Relaxed structures: In0.625Ga0.375Sb/AlSb on In0.25Al0.75Sb(001)

Each layer is strained to the substrate's lattice, and an alloy is one quasirandom cell.

A superlattice of the two layers (Al24Ga7In17Sb48), relaxed in r2SCAN:
96
Lattice="8.8459 0 0 0 8.8459 0 0 0 37.6895" pbc="T T T"
In 0.004 0 0.828
In 4.417 0 0.827
In 0.006 4.423 0.828
Ga 4.419 4.423 0.772
Sb 2.33 4.423 2.396
Sb 6.518 4.423 2.366
Sb 2.211 0 2.53
Sb 6.634 0 2.504
In 6.592 2.258 4.124
In 6.592 6.588 4.124
In 2.257 2.256 4.165
In 2.257 6.59 4.165
Sb 8.824 2.321 5.787
Sb 8.824 6.525 5.787
Sb 4.45 2.212 5.905
Sb 4.45 6.634 5.905
Ga 4.467 0 7.387
In 8.799 0 7.365
Ga 4.457 4.423 7.381
Ga 8.798 4.423 7.373
Sb 2.204 4.423 8.776
Sb 2.309 0 8.878
Sb 6.626 4.423 8.944
Sb 6.534 0 9.046
In 2.246 2.25 10.508
Ga 6.596 2.246 10.502
In 2.246 6.596 10.508
Ga 6.596 6.6 10.502
Sb 8.75 2.213 12.027
Sb 8.75 6.633 12.027
Sb 4.517 2.315 12.145
Sb 4.517 6.53 12.145
In 4.46 0 13.726
In 8.806 0 13.719
Ga 4.471 4.423 13.741
In 8.818 4.423 13.725
Sb 2.31 4.423 15.278
Sb 2.208 0 15.369
Sb 6.552 4.423 15.363
Sb 6.635 0 15.453
In 2.233 2.238 17.033
In 2.233 6.607 17.033
In 6.618 2.239 17.091
In 6.618 6.607 17.091
Sb 0.018 2.232 18.751
Sb 4.409 2.215 18.791
Sb 0.018 6.614 18.751
Sb 4.409 6.631 18.791
Al 0.009 0 20.228
Al 4.416 0 20.272
Al 0.01 4.423 20.268
Al 4.416 4.423 20.282
Sb 2.201 0 21.773
Sb 6.647 0 21.757
Sb 2.209 4.423 21.792
Sb 6.64 4.423 21.775
Al 2.208 2.208 23.289
Al 6.639 2.208 23.278
Al 2.208 6.638 23.289
Al 6.639 6.638 23.278
Sb 4.426 2.209 24.789
Sb 8.844 2.21 24.796
Sb 4.426 6.637 24.789
Sb 8.844 6.636 24.796
Al -0.001 0 26.304
Al 4.425 0 26.301
Al -0.001 4.423 26.302
Al 4.425 4.423 26.298
Sb 2.212 0 27.808
Sb 6.635 0 27.811
Sb 2.212 4.423 27.81
Sb 6.636 4.423 27.812
Al 2.21 2.209 29.318
Al 6.637 2.209 29.319
Al 2.21 6.636 29.318
Al 6.637 6.636 29.319
Sb 0.001 2.204 30.833
Sb 4.423 2.21 30.822
Sb 0.001 6.642 30.833
Sb 4.423 6.636 30.822
Al 4.425 0 32.331
Al -0.001 4.423 32.328
Al 4.424 4.423 32.323
Al 0 0 32.361
Sb 2.214 4.423 33.828
Sb 6.633 4.423 33.832
Sb 2.23 0 33.859
Sb 6.617 0 33.863
Al 2.229 2.225 35.353
Al 6.618 2.226 35.359
Al 2.229 6.62 35.353
Al 6.618 6.62 35.359
Sb 0.005 2.212 36.813
Sb 0.005 6.634 36.813
Sb 4.419 2.29 36.885
Sb 4.419 6.556 36.885
